Relaxed structures from a DFT study of the etch step (*N)2(*NH)SiH + HF(g) → (*N)2(*NH)SiF + H2(g) (HF replacing H) on β-Si3N4(0001) with 6.0 NH2 and 6.0 NH per nm²

They can include metastable forms, forms that only their symmetry keeps from distorting, and reference structures, such as a clean host or a free molecule. Many lattices were held, and may come from another functional. Learned potentials proposed many of the starting structures, and made any amorphous part.

A slab (1 F, 45 H, 68 N and 45 Si atoms), relaxed in r2SCAN+rVV10 with the first 60 atoms held:
159
Lattice="13.1581 0 0 -6.5791 11.3953 0 0 0 22.5" pbc="T T F"
H 10.907 0.976 6
H 6.859 1.361 6
H 1.971 1.461 6
H 4.328 4.775 6
H 0.28 5.159 6
H 8.55 5.26 6
H -2.251 8.573 6
H 6.859 8.958 6
H 1.971 9.058 6
H 4.546 1.866 6.36
H -0.657 2.727 6.36
H 9.269 3.005 6.359
H -2.033 5.664 6.36
H 5.922 6.525 6.36
H 2.689 6.803 6.359
H 4.546 9.463 6.36
H -0.657 10.323 6.36
H -3.89 10.602 6.359
N 8.772 0 7.197
Si 10.487 0.212 7.197
Si 7.731 1.379 7.197
Si 1.52 2.207 7.197
N -0.203 2.392 7.197
N 4.609 2.426 7.197
N 8.752 2.779 7.197
N 2.193 3.798 7.197
Si 3.908 4.011 7.197
Si 1.152 5.177 7.197
Si 8.099 6.006 7.197
N -1.97 6.225 7.197
N 6.376 6.191 7.197
N 2.173 6.577 7.197
N -4.386 7.597 7.197
Si -2.672 7.809 7.197
Si 7.731 8.975 7.197
Si 1.52 9.804 7.197
N -0.203 9.989 7.197
N 4.609 10.023 7.197
N -4.406 10.375 7.197
N 4.386 0 8.649
N 10.985 1.02 8.649
N 1.97 1.372 8.649
N 6.783 1.406 8.649
Si 5.059 1.591 8.649
Si -1.152 2.42 8.649
Si 9.251 3.586 8.649
N -2.193 3.799 8.649
N 4.406 4.818 8.649
N 0.203 5.205 8.649
N 8.549 5.171 8.649
Si -1.52 5.389 8.649
Si 5.427 6.218 8.649
Si 2.672 7.384 8.649
N 4.386 7.597 8.649
N -2.173 8.617 8.649
N 1.97 8.969 8.649
N 6.782 9.003 8.649
Si 5.059 9.188 8.649
Si -1.152 10.017 8.649
Si -3.908 11.183 8.649
N 8.773 0.001 10.13
Si 10.494 0.199 10.102
Si 7.739 1.391 10.101
Si 1.508 2.215 10.089
N -0.218 2.391 10.096
N 4.617 2.414 10.096
N 8.761 2.793 10.095
N 2.193 3.803 10.123
Si 3.914 4 10.101
Si 1.159 5.193 10.1
Si 8.086 6.006 10.101
N -1.961 6.211 10.094
N 6.36 6.187 10.095
N 2.18 6.593 10.095
N -4.386 7.596 10.126
Si -2.666 7.797 10.102
Si 7.737 8.984 10.102
Si 1.505 9.806 10.102
N -0.22 9.99 10.095
N 4.617 10.009 10.094
N -4.401 10.389 10.095
N 1.97 1.389 11.536
N 10.991 1.001 11.557
N 6.794 1.419 11.555
Si 5.074 1.583 11.554
Si -1.162 2.404 11.56
Si 9.249 3.603 11.557
N 4.41 4.799 11.558
N 0.215 5.217 11.554
N 8.535 5.176 11.555
Si -1.505 5.388 11.558
Si 5.418 6.206 11.558
Si 2.668 7.402 11.556
N 4.386 7.595 11.648
N -2.172 8.602 11.554
N 1.952 8.974 11.555
N 6.794 9.005 11.552
Si 5.077 9.182 11.555
Si -1.167 10.004 11.557
Si -3.915 11.196 11.557
N 4.384 0 11.652
N -2.188 3.796 11.655
N -0.152 2.403 12.95
N 4.556 2.452 12.936
N 8.754 2.726 12.936
N 6.421 6.213 12.941
N -2.017 6.259 12.934
N 2.171 6.528 12.938
N -0.157 10.013 12.935
N 4.564 10.048 12.935
N -4.442 10.345 12.931
Si 10.478 0.223 13.02
Si 7.727 1.363 13.015
Si 1.536 2.234 12.964
Si 3.897 4.028 13.021
Si 1.14 5.169 13.018
Si 8.119 6.013 13.018
Si -2.685 7.834 13.023
Si 7.718 8.968 13.021
Si 1.537 9.805 13.019
N 8.772 -0.001 13.179
N 2.191 3.803 13.166
N -4.389 7.604 13.177
H 9.512 2.678 13.619
H -0.48 3.099 13.622
H -2.43 5.627 13.622
H 2.925 6.485 13.625
H 6.088 6.903 13.617
H 4.161 9.413 13.625
H -0.513 10.665 13.633
H 4.278 1.822 13.681
H -3.808 10.455 13.717
F 2.01 1.41 14.261
N 10.914 1.128 14.425
N 6.734 1.308 14.432
N 4.33 4.917 14.433
N 0.141 5.078 14.42
N 8.686 5.18 14.422
N -2.234 8.716 14.433
N 6.716 8.879 14.427
N 2.098 8.975 14.425
H 11.897 1.314 14.573
H 6.136 2.105 14.607
H 8.377 4.227 14.556
H 5.306 5.144 14.564
H -0.528 5.819 14.576
H 1.783 8.026 14.57
H -1.251 8.887 14.595
H 6.081 9.653 14.575
H 10.467 0.815 15.277
H 7.242 1.056 15.271
H 3.9 4.59 15.288
H 0.621 4.815 15.271
H 8.629 5.715 15.279
H -2.711 8.444 15.281
H 7.228 8.668 15.274
H 2.066 9.514 15.281
H 4.475 0.341 15.671
H 3.779 0.501 15.888

A slab (1 F, 45 H, 68 N and 45 Si atoms), relaxed in r2SCAN+rVV10 with the first 60 atoms held:
159
Lattice="13.1581 0 0 -6.5791 11.3953 0 0 0 22.5" pbc="T T F"
H 10.907 0.976 6
H 6.859 1.361 6
H 1.971 1.461 6
H 4.328 4.775 6
H 0.28 5.159 6
H 8.55 5.26 6
H -2.251 8.573 6
H 6.859 8.958 6
H 1.971 9.058 6
H 4.546 1.866 6.36
H -0.657 2.727 6.36
H 9.269 3.005 6.359
H -2.033 5.664 6.36
H 5.922 6.525 6.36
H 2.689 6.803 6.359
H 4.546 9.463 6.36
H -0.657 10.323 6.36
H -3.89 10.602 6.359
N 8.772 0 7.197
Si 10.487 0.212 7.197
Si 7.731 1.379 7.197
Si 1.52 2.207 7.197
N -0.203 2.392 7.197
N 4.609 2.426 7.197
N 8.752 2.779 7.197
N 2.193 3.798 7.197
Si 3.908 4.011 7.197
Si 1.152 5.177 7.197
Si 8.099 6.006 7.197
N -1.97 6.225 7.197
N 6.376 6.191 7.197
N 2.173 6.577 7.197
N -4.386 7.597 7.197
Si -2.672 7.809 7.197
Si 7.731 8.975 7.197
Si 1.52 9.804 7.197
N -0.203 9.989 7.197
N 4.609 10.023 7.197
N -4.406 10.375 7.197
N 4.386 0 8.649
N 10.985 1.02 8.649
N 1.97 1.372 8.649
N 6.783 1.406 8.649
Si 5.059 1.591 8.649
Si -1.152 2.42 8.649
Si 9.251 3.586 8.649
N -2.193 3.799 8.649
N 4.406 4.818 8.649
N 0.203 5.205 8.649
N 8.549 5.171 8.649
Si -1.52 5.389 8.649
Si 5.427 6.218 8.649
Si 2.672 7.384 8.649
N 4.386 7.597 8.649
N -2.173 8.617 8.649
N 1.97 8.969 8.649
N 6.782 9.003 8.649
Si 5.059 9.188 8.649
Si -1.152 10.017 8.649
Si -3.908 11.183 8.649
N 8.773 0 10.131
Si 10.494 0.2 10.103
Si 7.74 1.39 10.102
Si 1.505 2.215 10.088
N -0.219 2.393 10.095
N 4.617 2.415 10.095
N 8.761 2.793 10.095
N 2.193 3.804 10.143
Si 3.915 4 10.103
Si 1.158 5.194 10.104
Si 8.085 6.005 10.102
N -1.958 6.211 10.095
N 6.359 6.184 10.094
N 2.181 6.592 10.095
N 8.772 7.595 10.126
Si -2.666 7.796 10.102
Si 7.737 8.985 10.102
Si 1.506 9.805 10.102
N -0.218 9.99 10.094
N 4.617 10.01 10.093
N -4.398 10.386 10.093
N 1.972 1.384 11.521
N 10.993 1.001 11.558
N 6.794 1.419 11.555
Si 5.075 1.581 11.551
Si -1.159 2.404 11.562
Si 9.249 3.603 11.558
N 4.406 4.799 11.562
N 0.218 5.213 11.561
N 8.536 5.177 11.555
Si -1.506 5.386 11.559
Si 5.417 6.209 11.557
Si 2.669 7.401 11.556
N 4.386 7.597 11.645
N -2.172 8.604 11.552
N 1.951 8.971 11.556
N 6.795 9.017 11.553
Si 5.077 9.185 11.556
Si -1.163 10.004 11.555
Si -3.912 11.196 11.552
N -2.193 11.393 11.648
N -2.188 3.796 11.656
N -0.142 2.409 12.944
N 4.547 2.45 12.928
N 8.752 2.726 12.937
N 6.428 6.23 12.931
N -2.028 6.26 12.929
N 2.182 6.512 12.933
N -0.157 10.013 12.934
N 4.56 10.049 12.935
N -4.434 10.356 12.94
Si 10.475 0.225 13.022
Si 7.724 1.363 13.017
Si 1.548 2.174 12.99
Si 3.917 4.034 13.036
Si 1.128 5.174 13.034
Si 8.123 6.021 13.014
Si -2.685 7.837 13.019
Si 7.719 8.978 13.023
Si 1.536 9.803 13.02
N -4.388 7.614 13.174
N 2.19 11.394 13.18
N 2.193 3.79 13.268
H 9.511 2.675 13.619
H -0.468 3.1 13.624
H -2.446 5.63 13.615
H 2.932 6.481 13.626
H 6.096 6.922 13.606
H 4.157 9.414 13.625
H -0.514 10.667 13.631
H 4.332 1.826 13.699
H -3.744 10.393 13.688
H 2.001 1.366 14.14
N 10.908 1.134 14.423
N 6.726 1.312 14.431
N 4.383 4.923 14.426
N 0.115 5.113 14.418
N 8.686 5.187 14.418
N -2.236 8.726 14.429
N 6.714 8.884 14.425
N 2.095 8.969 14.423
H 8.384 4.231 14.545
H 5.355 5.184 14.51
H -0.578 5.841 14.519
H 11.887 1.337 14.574
H 6.166 2.13 14.634
H 1.78 8.02 14.571
H -1.252 8.896 14.582
H 6.072 9.652 14.574
H 2.185 3.649 14.911
H 10.458 0.837 15.278
H 7.22 1.013 15.263
H 3.969 4.651 15.308
H 0.552 4.866 15.297
H 8.624 5.714 15.279
H -2.693 8.421 15.279
H 7.22 8.67 15.275
H 2.069 9.505 15.281
F 2.19 3.617 15.893

A slab (1 F, 45 H, 68 N and 45 Si atoms), relaxed in r2SCAN+rVV10 with the first 60 atoms held:
159
Lattice="13.1581 0 0 -6.5791 11.3953 0 0 0 22.5" pbc="T T F"
H 10.907 0.976 6
H 6.859 1.361 6
H 1.971 1.461 6
H 4.328 4.775 6
H 0.28 5.159 6
H 8.55 5.26 6
H -2.251 8.573 6
H 6.859 8.958 6
H 1.971 9.058 6
H 4.546 1.866 6.36
H -0.657 2.727 6.36
H 9.269 3.005 6.359
H -2.033 5.664 6.36
H 5.922 6.525 6.36
H 2.689 6.803 6.359
H 4.546 9.463 6.36
H -0.657 10.323 6.36
H -3.89 10.602 6.359
N 8.772 0 7.197
Si 10.487 0.212 7.197
Si 7.731 1.379 7.197
Si 1.52 2.207 7.197
N -0.203 2.392 7.197
N 4.609 2.426 7.197
N 8.752 2.779 7.197
N 2.193 3.798 7.197
Si 3.908 4.011 7.197
Si 1.152 5.177 7.197
Si 8.099 6.006 7.197
N -1.97 6.225 7.197
N 6.376 6.191 7.197
N 2.173 6.577 7.197
N -4.386 7.597 7.197
Si -2.672 7.809 7.197
Si 7.731 8.975 7.197
Si 1.52 9.804 7.197
N -0.203 9.989 7.197
N 4.609 10.023 7.197
N -4.406 10.375 7.197
N 4.386 0 8.649
N 10.985 1.02 8.649
N 1.97 1.372 8.649
N 6.783 1.406 8.649
Si 5.059 1.591 8.649
Si -1.152 2.42 8.649
Si 9.251 3.586 8.649
N -2.193 3.799 8.649
N 4.406 4.818 8.649
N 0.203 5.205 8.649
N 8.549 5.171 8.649
Si -1.52 5.389 8.649
Si 5.427 6.218 8.649
Si 2.672 7.384 8.649
N 4.386 7.597 8.649
N -2.173 8.617 8.649
N 1.97 8.969 8.649
N 6.782 9.003 8.649
Si 5.059 9.188 8.649
Si -1.152 10.017 8.649
Si -3.908 11.183 8.649
N 8.774 0 10.129
Si 10.494 0.2 10.102
Si 7.74 1.39 10.102
Si 1.506 2.216 10.084
N -0.219 2.392 10.096
N 4.616 2.414 10.097
N 8.761 2.793 10.096
N 2.192 3.804 10.125
Si 3.913 4.002 10.102
Si 1.158 5.193 10.102
Si 8.085 6.006 10.101
N -1.961 6.211 10.095
N 6.36 6.188 10.094
N 2.181 6.593 10.096
N -4.387 7.596 10.127
Si -2.666 7.796 10.102
Si 7.737 8.985 10.102
Si 1.507 9.804 10.102
N -0.218 9.989 10.094
N 4.618 10.01 10.094
N -4.397 10.386 10.094
N 1.968 1.38 11.521
N 10.99 1.002 11.557
N 6.795 1.414 11.555
Si 5.076 1.582 11.552
Si -1.162 2.404 11.561
Si 9.247 3.604 11.558
N 4.407 4.802 11.558
N 0.217 5.216 11.557
N 8.536 5.179 11.556
Si -1.504 5.388 11.56
Si 5.417 6.207 11.557
Si 2.669 7.401 11.558
N 4.387 7.598 11.647
N -2.171 8.602 11.553
N 1.952 8.972 11.556
N 6.796 9.02 11.556
Si 5.077 9.185 11.557
Si -1.163 10.003 11.555
Si -3.911 11.195 11.553
N -2.192 11.392 11.648
N -2.189 3.797 11.658
N -0.148 2.404 12.948
N 4.561 2.454 12.929
N 8.747 2.73 12.938
N 6.423 6.224 12.937
N -2.016 6.258 12.938
N 2.177 6.521 12.94
N -0.158 10.011 12.936
N 4.56 10.05 12.937
N -4.43 10.359 12.948
Si 10.473 0.226 13.02
Si 7.723 1.365 13.019
Si 1.547 2.218 12.959
Si 3.904 4.03 13.028
Si 1.145 5.163 13.021
Si 8.119 6.02 13.016
Si -2.682 7.833 13.021
Si 7.721 8.978 13.024
Si 1.536 9.804 13.019
N 8.767 -0.001 13.179
N 2.197 3.794 13.173
N -4.387 7.613 13.174
H 9.504 2.683 13.624
H -0.467 3.106 13.619
H -2.435 5.627 13.623
H 2.93 6.475 13.629
H 6.09 6.914 13.613
H 4.151 9.415 13.623
H -0.515 10.669 13.629
H 4.446 1.854 13.738
H -3.716 10.364 13.675
H 1.969 1.376 14.131
N 10.904 1.135 14.423
N 6.734 1.307 14.439
N 4.34 4.916 14.438
N 0.147 5.07 14.425
N 8.686 5.19 14.421
N -2.241 8.729 14.429
N 6.715 8.883 14.425
N 2.098 8.975 14.425
H 5.317 5.16 14.534
H 11.884 1.339 14.568
H 8.375 4.237 14.555
H -0.526 5.809 14.574
H 1.794 8.021 14.567
H -1.258 8.906 14.583
H 6.066 9.646 14.572
H 6.19 2.123 14.684
H 2.734 1.966 15.239
H 10.459 0.83 15.278
H 7.218 0.957 15.256
H 3.978 4.502 15.289
H 0.641 4.834 15.276
H 8.622 5.723 15.279
H -2.699 8.427 15.279
H 7.219 8.67 15.277
H 2.065 9.509 15.282
F 3.335 2.248 15.913

A slab (1 F, 45 H, 68 N and 45 Si atoms), relaxed in r2SCAN+rVV10 with the first 60 atoms held:
159
Lattice="13.1581 0 0 -6.5791 11.3953 0 0 0 22.5" pbc="T T F"
H 10.907 0.976 6
H 6.859 1.361 6
H 1.971 1.461 6
H 4.328 4.775 6
H 0.28 5.159 6
H 8.55 5.26 6
H -2.251 8.573 6
H 6.859 8.958 6
H 1.971 9.058 6
H 4.546 1.866 6.36
H -0.657 2.727 6.36
H 9.269 3.005 6.359
H -2.033 5.664 6.36
H 5.922 6.525 6.36
H 2.689 6.803 6.359
H 4.546 9.463 6.36
H -0.657 10.323 6.36
H -3.89 10.602 6.359
N 8.772 0 7.197
Si 10.487 0.212 7.197
Si 7.731 1.379 7.197
Si 1.52 2.207 7.197
N -0.203 2.392 7.197
N 4.609 2.426 7.197
N 8.752 2.779 7.197
N 2.193 3.798 7.197
Si 3.908 4.011 7.197
Si 1.152 5.177 7.197
Si 8.099 6.006 7.197
N -1.97 6.225 7.197
N 6.376 6.191 7.197
N 2.173 6.577 7.197
N -4.386 7.597 7.197
Si -2.672 7.809 7.197
Si 7.731 8.975 7.197
Si 1.52 9.804 7.197
N -0.203 9.989 7.197
N 4.609 10.023 7.197
N -4.406 10.375 7.197
N 4.386 0 8.649
N 10.985 1.02 8.649
N 1.97 1.372 8.649
N 6.783 1.406 8.649
Si 5.059 1.591 8.649
Si -1.152 2.42 8.649
Si 9.251 3.586 8.649
N -2.193 3.799 8.649
N 4.406 4.818 8.649
N 0.203 5.205 8.649
N 8.549 5.171 8.649
Si -1.52 5.389 8.649
Si 5.427 6.218 8.649
Si 2.672 7.384 8.649
N 4.386 7.597 8.649
N -2.173 8.617 8.649
N 1.97 8.969 8.649
N 6.782 9.003 8.649
Si 5.059 9.188 8.649
Si -1.152 10.017 8.649
Si -3.908 11.183 8.649
N 8.772 0.002 10.129
Si 10.494 0.203 10.104
Si 7.738 1.391 10.102
Si 1.506 2.216 10.085
N -0.218 2.392 10.096
N 4.615 2.411 10.096
N 8.762 2.792 10.095
N 2.193 3.804 10.121
Si 3.913 4 10.101
Si 1.16 5.193 10.101
Si 8.088 6.005 10.1
N -1.961 6.211 10.097
N 6.363 6.189 10.092
N 2.182 6.593 10.095
N -4.386 7.596 10.126
Si -2.666 7.796 10.1
Si 7.738 8.984 10.099
Si 1.506 9.807 10.101
N -0.221 9.993 10.096
N 4.617 10.011 10.093
N -4.398 10.387 10.104
N 1.968 1.387 11.52
N 8.547 5.174 11.549
N 6.793 9.014 11.548
N 10.993 1.003 11.558
N 6.789 1.415 11.554
Si 5.068 1.583 11.556
Si -1.147 2.399 11.57
Si 9.258 3.599 11.556
N 4.413 4.803 11.552
N 0.219 5.221 11.554
Si -1.499 5.384 11.56
Si 5.421 6.206 11.554
Si 2.669 7.404 11.556
N 4.388 7.596 11.647
N -2.179 8.609 11.553
N 1.955 8.977 11.553
Si 5.072 9.185 11.554
Si -1.165 10.007 11.558
Si -3.93 11.203 11.57
N -2.18 3.793 11.661
N -2.206 11.39 11.672
N -0.126 2.386 12.949
N 4.559 2.464 12.934
N 8.754 2.727 12.937
N 6.431 6.206 12.93
N -2.003 6.259 12.94
N 2.166 6.54 12.94
N -0.156 10.013 12.937
N 4.567 10.051 12.936
Si 10.48 0.228 13.024
Si 7.725 1.364 13.013
Si 1.577 2.228 12.979
Si 3.901 4.043 13.021
Si 1.141 5.175 13.02
Si 8.126 6.008 13.009
Si -2.676 7.826 13.015
Si 7.702 8.941 13.017
Si 1.54 9.807 13.018
N -4.483 10.383 13.005
N 8.771 0.002 13.174
N 2.201 3.823 13.161
N -4.379 7.605 13.158
H 9.514 2.673 13.617
H -2.414 5.628 13.63
H 2.919 6.5 13.628
H 6.101 6.893 13.612
H 4.16 9.418 13.626
H -3.69 10.279 13.648
H -0.501 10.683 13.624
H 4.295 1.837 13.687
H -0.483 3.026 13.659
H 2.114 1.454 14.111
N 10.912 1.128 14.433
N 6.727 1.307 14.428
N 4.343 4.931 14.429
N 0.151 5.081 14.427
N 8.698 5.19 14.418
N -2.263 8.751 14.414
N 6.683 8.782 14.402
N 2.101 8.983 14.426
H -5.471 11.212 14.485
H 11.901 1.196 14.64
H 6.146 2.115 14.61
H 8.399 4.234 14.554
H 5.318 5.156 14.572
H -0.512 5.822 14.606
H 1.785 8.035 14.578
H -1.285 8.954 14.571
H 6.047 9.548 14.58
H 7.21 8.591 15.247
F 0.669 0.036 15.301
H 10.414 0.82 15.26
H 7.232 1.041 15.265
H 3.888 4.641 15.284
H 0.622 4.78 15.269
H 8.634 5.724 15.274
H -2.724 8.46 15.266
H 2.077 9.527 15.278
